Relaxed structures: SbO2At

Biaxial strain was applied to SbO2At in the (001) plane. Positive strain is tensile. Indices refer to the conventional cell of the ordered crystal (Cmcm). The atoms and the rest of the lattice relaxed, so that the only stress is the imposed one.

SbO2At (Cmcm), relaxed in r2SCAN+D3(BJ) (our DFT code):
{"group": "Cmcm", "cell": {"a": 3.827, "b": 21.123, "c": 3.993}, "sites": [["At", "4c", 0, 0.1863, 0.75], ["O", "4c", 0, 0.0319, 0.75], ["O", "4c", 0, 0.4199, 0.75], ["Sb", "4c", 0, 0.0642, 0.25]]}

SbO2At (Cmcm), relaxed in HSE06+D3(BJ) (our DFT code):
{"group": "Cmcm", "cell": {"a": 3.806, "b": 20.376, "c": 3.942}, "sites": [["At", "4c", 0, 0.1882, 0.25], ["O", "4c", 0, 0.0327, 0.25], ["O", "4c", 0, 0.4185, 0.25], ["Sb", "4c", 0, 0.0665, 0.75]]}

SbO2At (Cmcm), relaxed in optB88-vdW (CP2K) (doubtful: it relaxed to a cell whose proportions differ from the given one's by over 8%):
{"group": "Cmcm", "cell": {"a": 3.829, "b": 23.923, "c": 4.155}, "sites": [["At", "4c", 0, 0.1852, 0.75], ["O", "4c", 0, 0.0292, 0.75], ["O", "4c", 0, 0.4167, 0.75], ["Sb", "4c", 0, 0.0577, 0.25]]}

SbO2At (Cmcm), -2% biaxial strain in the (001) plane, relaxed in r2SCAN+D3(BJ) (our DFT code):
{"group": "Cmcm", "cell": {"a": 3.751, "b": 20.701, "c": 4.034}, "sites": [["At", "4c", 0, 0.1883, 0.75], ["O", "4c", 0, 0.0323, 0.75], ["O", "4c", 0, 0.4161, 0.75], ["Sb", "4c", 0, 0.065, 0.25]]}

SbO2At (Cmcm), -2% biaxial strain in the (001) plane, relaxed in rVV10 (our DFT code):
{"group": "Cmcm", "cell": {"a": 3.797, "b": 21.251, "c": 4.188}, "sites": [["At", "4c", 0, 0.192, 0.75], ["O", "4c", 0, 0.0325, 0.75], ["O", "4c", 0, 0.4107, 0.75], ["Sb", "4c", 0, 0.0638, 0.25]]}

SbO2At (Cmcm), -2% biaxial strain in the (001) plane, relaxed in HSE06+D3(BJ) (our DFT code):
{"group": "Cmcm", "cell": {"a": 3.73, "b": 19.97, "c": 3.987}, "sites": [["At", "4c", 0, 0.1902, 0.75], ["O", "4c", 0, 0.0331, 0.75], ["O", "4c", 0, 0.4145, 0.75], ["Sb", "4c", 0, 0.0672, 0.25]]}

SbO2At (Cmcm), -2% biaxial strain in the (001) plane, relaxed in optB88-vdW (CP2K) (doubtful: it relaxed to a cell whose proportions differ from the given one's by over 8%):
{"group": "Cmcm", "cell": {"a": 3.753, "b": 23.443, "c": 4.209}, "sites": [["At", "4c", 0, 0.1863, 0.75], ["O", "4c", 0, 0.0298, 0.75], ["O", "4c", 0, 0.4138, 0.75], ["Sb", "4c", 0, 0.0583, 0.25]]}

SbO2At (Cmcm), -1% biaxial strain in the (001) plane, relaxed in r2SCAN+D3(BJ) (our DFT code):
{"group": "Cmcm", "cell": {"a": 3.789, "b": 20.912, "c": 4.012}, "sites": [["At", "4c", 0, 0.1873, 0.75], ["O", "4c", 0, 0.0321, 0.75], ["O", "4c", 0, 0.4181, 0.75], ["Sb", "4c", 0, 0.0646, 0.25]]}

SbO2At (Cmcm), -1% biaxial strain in the (001) plane, relaxed in rVV10 (our DFT code):
{"group": "Cmcm", "cell": {"a": 3.836, "b": 21.468, "c": 4.158}, "sites": [["At", "4c", 0, 0.1918, 0.75], ["O", "4c", 0, 0.0322, 0.75], ["O", "4c", 0, 0.4125, 0.75], ["Sb", "4c", 0, 0.0634, 0.25]]}

SbO2At (Cmcm), -1% biaxial strain in the (001) plane, relaxed in HSE06+D3(BJ) (our DFT code):
{"group": "Cmcm", "cell": {"a": 3.768, "b": 20.173, "c": 3.963}, "sites": [["At", "4c", 0, 0.1892, 0.25], ["O", "4c", 0, 0.0329, 0.25], ["O", "4c", 0, 0.4166, 0.25], ["Sb", "4c", 0, 0.0669, 0.75]]}

SbO2At (Cmcm), -1% biaxial strain in the (001) plane, relaxed in optB88-vdW (CP2K) (doubtful: it relaxed to a cell whose proportions differ from the given one's by over 8%):
{"group": "Cmcm", "cell": {"a": 3.791, "b": 23.682, "c": 4.179}, "sites": [["At", "4c", 0, 0.1859, 0.25], ["O", "4c", 0, 0.0295, 0.25], ["O", "4c", 0, 0.4149, 0.25], ["Sb", "4c", 0, 0.0581, 0.75]]}

SbO2At (Cmcm), +1% biaxial strain in the (001) plane, relaxed in r2SCAN+D3(BJ) (our DFT code):
{"group": "Cmcm", "cell": {"a": 3.866, "b": 21.335, "c": 3.974}, "sites": [["At", "4c", 0, 0.1851, 0.25], ["O", "4c", 0, 0.0317, 0.25], ["O", "4c", 0, 0.4215, 0.25], ["Sb", "4c", 0, 0.0638, 0.75]]}

SbO2At (Cmcm), +1% biaxial strain in the (001) plane, relaxed in rVV10 (our DFT code):
{"group": "Cmcm", "cell": {"a": 3.913, "b": 21.902, "c": 4.105}, "sites": [["At", "4c", 0, 0.1914, 0.75], ["O", "4c", 0, 0.0316, 0.75], ["O", "4c", 0, 0.4156, 0.75], ["Sb", "4c", 0, 0.0627, 0.25]]}

SbO2At (Cmcm), +1% biaxial strain in the (001) plane, relaxed in HSE06+D3(BJ) (our DFT code):
{"group": "Cmcm", "cell": {"a": 3.844, "b": 20.581, "c": 3.925}, "sites": [["At", "4c", 0, 0.1871, 0.75], ["O", "4c", 0, 0.0325, 0.75], ["O", "4c", 0, 0.4201, 0.75], ["Sb", "4c", 0, 0.0661, 0.25]]}

SbO2At (Cmcm), +1% biaxial strain in the (001) plane, relaxed in optB88-vdW (CP2K) (doubtful: it relaxed to a cell whose proportions differ from the given one's by over 8%):
{"group": "Cmcm", "cell": {"a": 3.868, "b": 24.16, "c": 4.139}, "sites": [["At", "4c", 0, 0.1844, 0.75], ["O", "4c", 0, 0.029, 0.75], ["O", "4c", 0, 0.4191, 0.75], ["Sb", "4c", 0, 0.0571, 0.25]]}

SbO2At (Cmcm), +2% biaxial strain in the (001) plane, relaxed in r2SCAN+D3(BJ) (our DFT code):
{"group": "Cmcm", "cell": {"a": 3.904, "b": 21.546, "c": 3.954}, "sites": [["At", "4c", 0, 0.1841, 0.75], ["O", "4c", 0, 0.0314, 0.75], ["O", "4c", 0, 0.4229, 0.75], ["Sb", "4c", 0, 0.0634, 0.25]]}

SbO2At (Cmcm), +2% biaxial strain in the (001) plane, relaxed in rVV10 (our DFT code):
{"group": "Cmcm", "cell": {"a": 3.952, "b": 22.118, "c": 4.082}, "sites": [["At", "4c", 0, 0.1913, 0.75], ["O", "4c", 0, 0.0314, 0.75], ["O", "4c", 0, 0.4168, 0.75], ["Sb", "4c", 0, 0.0623, 0.25]]}

SbO2At (Cmcm), +2% biaxial strain in the (001) plane, relaxed in HSE06+D3(BJ) (our DFT code):
{"group": "Cmcm", "cell": {"a": 3.882, "b": 20.785, "c": 3.91}, "sites": [["At", "4c", 0, 0.186, 0.75], ["O", "4c", 0, 0.0323, 0.75], ["O", "4c", 0, 0.4215, 0.75], ["Sb", "4c", 0, 0.0657, 0.25]]}

SbO2At (Cmcm), +2% biaxial strain in the (001) plane, relaxed in optB88-vdW (CP2K) (doubtful: it relaxed to a cell whose proportions differ from the given one's by over 8%):
{"group": "Cmcm", "cell": {"a": 3.906, "b": 24.4, "c": 4.117}, "sites": [["At", "4c", 0, 0.1835, 0.25], ["O", "4c", 0, 0.0286, 0.25], ["O", "4c", 0, 0.4202, 0.25], ["Sb", "4c", 0, 0.0568, 0.75]]}

SbO2At (Cmcm), +2% biaxial strain in the (001) plane, other dimensions held, relaxed in r2SCAN+D3(BJ) (our DFT code):
{"group": "Cmcm", "cell": {"a": 3.904, "b": 21.546, "c": 3.992}, "sites": [["At", "4c", 0, 0.184, 0.75], ["O", "4c", 0, 0.0314, 0.75], ["O", "4c", 0, 0.4228, 0.75], ["Sb", "4c", 0, 0.063, 0.25]]}

SbO2At (Cmcm), +2% biaxial strain in the (001) plane, other dimensions held, relaxed in rVV10 (our DFT code):
{"group": "Cmcm", "cell": {"a": 3.952, "b": 22.118, "c": 4.131}, "sites": [["At", "4c", 0, 0.1915, 0.75], ["O", "4c", 0, 0.0315, 0.75], ["O", "4c", 0, 0.4171, 0.75], ["Sb", "4c", 0, 0.0618, 0.25]]}

SbO2At (Cmcm), +2% biaxial strain in the (001) plane, other dimensions held, relaxed in HSE06+D3(BJ) (our DFT code):
{"group": "Cmcm", "cell": {"a": 3.882, "b": 20.785, "c": 3.942}, "sites": [["At", "4c", 0, 0.1859, 0.75], ["O", "4c", 0, 0.0323, 0.75], ["O", "4c", 0, 0.4215, 0.75], ["Sb", "4c", 0, 0.0654, 0.25]]}

SbO2At (Cmcm), +2% biaxial strain in the (001) plane, other dimensions held, relaxed in optB88-vdW (CP2K) (doubtful: it relaxed to a cell whose proportions differ from the given one's by over 8%):
{"group": "Cmcm", "cell": {"a": 3.906, "b": 24.4, "c": 4.156}, "sites": [["At", "4c", 0, 0.1834, 0.25], ["O", "4c", 0, 0.0287, 0.25], ["O", "4c", 0, 0.4204, 0.25], ["Sb", "4c", 0, 0.0564, 0.75]]}
